Relaxed structures: Pnma Ca2SiO4(100) on P63mc ZnO(10-10)

1 cell of Ca2SiO4(100) on 2 of ZnO(10-10), with [001] along [0001]; the film is strained by +2.5% and −4.2% in the plane and +1.0% along its normal. The learned potential PET-MAD placed the film on the substrate, for up to three pairs of terminations. DFT then relaxed up to 6 Å on each side of the interface, with the rest of the substrate held and the rest of the film rigid, and the same atoms of each slab alone.

The interface (16 Ca, 64 O, 8 Si and 32 Zn atoms), relaxed in r2SCAN+rVV10:
120
Lattice="0 5.2019 0 -6.4641 0 0 0 0 57.6" pbc="T T F"
O -4.851 3.217 7.156
O -1.619 3.217 7.156
Zn -4.855 5.027 7.48
Zn -1.623 5.027 7.48
Zn -3.235 2.608 7.958
Zn -0.003 2.608 7.958
O -3.239 0.644 8.085
O -0.007 0.644 8.085
O -3.233 3.235 9.914
O -0.001 3.235 9.914
Zn -3.233 5.194 9.987
Zn -0.002 5.194 9.987
Zn -4.849 2.624 10.832
Zn -1.617 2.624 10.832
O -4.849 0.644 10.864
O -1.617 0.644 10.864
Zn -4.848 0.002 12.718
Zn -1.616 0.002 12.718
O -4.848 3.228 12.718
O -1.616 3.228 12.718
O -3.232 0.627 13.651
O 0 0.627 13.651
Zn -3.232 2.603 13.651
Zn 0 2.603 13.651
Zn -3.232 0.002 15.517
Zn 0 0.002 15.517
O -3.232 3.228 15.517
O 0 3.228 15.517
O -4.848 0.627 16.45
O -1.616 0.627 16.45
Zn -4.848 2.603 16.45
Zn -1.616 2.603 16.45
Zn -4.848 0.002 18.316
Zn -1.616 0.002 18.316
O -4.848 3.228 18.316
O -1.616 3.228 18.316
O -3.232 0.627 19.249
O 0 0.627 19.249
Zn -3.232 2.603 19.249
Zn 0 2.603 19.249
Zn -3.232 0.002 21.115
Zn 0 0.002 21.115
O -3.232 3.228 21.115
O 0 3.228 21.115
O -4.848 0.627 22.048
O -1.616 0.627 22.048
Zn -4.848 2.603 22.048
Zn -1.616 2.603 22.048
O -4.85 3.212 23.931
O -1.61 3.212 23.931
Zn -4.788 5.184 23.891
Zn -1.672 5.184 23.891
O -6.462 0.665 24.663
Zn -3.23 2.547 24.841
O -3.23 0.574 24.909
Zn -6.462 2.625 24.9
Zn -6.46 5.194 26.421
O -3.228 3.136 26.702
O -6.46 3.178 26.849
Zn -3.228 5.111 26.848
O -4.953 0.482 27.579
O -1.503 0.482 27.579
Zn -4.756 2.386 27.654
Zn -1.7 2.386 27.654
Ca -6.46 4.477 28.995
O -4.58 3.166 29.507
O -1.874 3.165 29.507
Si -3.227 3.809 30.239
O -3.226 0.204 30.414
O -6.459 0.069 30.993
Ca -4.818 1.572 31.347
Ca -1.634 1.573 31.349
O -3.226 3.106 31.738
O -6.458 2.943 32.426
Si -6.458 4.568 32.492
O -5.157 0.06 33.209
O -1.294 0.061 33.21
Ca -3.226 4.192 33.814
Ca -6.453 1.615 34.502
O -4.516 2.667 35.167
O -1.929 2.68 35.172
O -3.237 0.347 35.919
Si -3.224 1.975 35.909
O -0.001 0.569 36.544
Ca -4.841 4.199 36.987
Ca -1.608 4.198 36.986
O -3.221 2.629 37.431
Si -6.46 1.222 38.065
O -6.447 2.85 38.055
O -5.166 0.53 38.804
O -1.29 0.516 38.803
Ca -3.23 1.581 39.473
Ca -6.46 4.182 40.144
O -4.521 3.119 40.813
O -1.934 3.132 40.813
O -3.217 0.251 41.563
Si -3.227 3.825 41.553
O -6.454 0.03 42.185
Ca -4.842 1.6 42.632
Ca -1.61 1.601 42.631
O -3.233 3.171 43.074
O -0.005 2.949 43.697
Si -6.457 4.577 43.707
O -5.162 0.081 44.443
O -1.285 0.067 44.449
Ca -3.222 4.217 45.115
Ca -6.457 1.594 45.799
O -4.518 2.661 46.417
O -1.93 2.661 46.42
Si -3.225 1.966 47.139
O -3.226 0.345 47.209
O -6.458 0.495 47.805
Ca -4.881 4.167 48.252
Ca -1.568 4.165 48.253
O -3.227 2.658 48.662
O -6.457 2.785 49.195
Si -6.458 1.178 49.325
O -5.104 0.552 50.024
O -1.347 0.554 50.025
Ca -3.225 1.503 50.454

The strained slab of Pnma Ca2SiO4(100) alone (16 Ca, 32 O and 8 Si atoms), relaxed in r2SCAN+rVV10:
56
Lattice="0 5.2019 0 -6.4641 0 0 0 0 34.56" pbc="T T F"
Ca -6.456 4.098 6.643
O -4.577 3.157 7.06
O -1.87 3.157 7.061
Si -3.224 3.779 7.764
O -3.223 0.187 7.892
O -6.456 0.06 8.422
Ca -4.799 1.565 8.831
Ca -1.648 1.565 8.832
O -3.224 3.092 9.283
O -6.455 2.944 9.871
Si -6.456 4.567 9.946
O -5.16 0.06 10.663
O -1.287 0.061 10.665
Ca -3.223 4.197 11.295
Ca -6.452 1.615 11.974
O -4.514 2.667 12.638
O -1.927 2.68 12.644
O -3.235 0.347 13.391
Si -3.222 1.975 13.38
O -6.463 0.568 14.015
Ca -4.839 4.199 14.458
Ca -1.606 4.197 14.458
O -3.219 2.629 14.902
Si -6.459 1.222 15.536
O -6.445 2.85 15.527
O -5.165 0.53 16.275
O -1.288 0.516 16.274
Ca -3.228 1.581 16.944
Ca -6.459 4.181 17.616
O -4.519 3.119 18.285
O -1.932 3.132 18.284
O -3.215 0.251 19.034
Si -3.225 3.825 19.024
O -6.452 0.029 19.657
Ca -4.84 1.6 20.104
Ca -1.609 1.6 20.102
O -3.231 3.171 20.545
O -0.003 2.949 21.168
Si -6.456 4.577 21.178
O -5.16 0.081 21.914
O -1.284 0.067 21.921
Ca -3.22 4.217 22.587
Ca -6.455 1.594 23.27
O -4.516 2.661 23.889
O -1.929 2.661 23.892
Si -3.223 1.966 24.61
O -3.224 0.345 24.68
O -6.457 0.494 25.276
Ca -4.88 4.166 25.723
Ca -1.566 4.164 25.725
O -3.226 2.658 26.133
O -6.455 2.785 26.666
Si -6.456 1.177 26.796
O -5.102 0.551 27.495
O -1.346 0.554 27.496
Ca -3.224 1.502 27.925
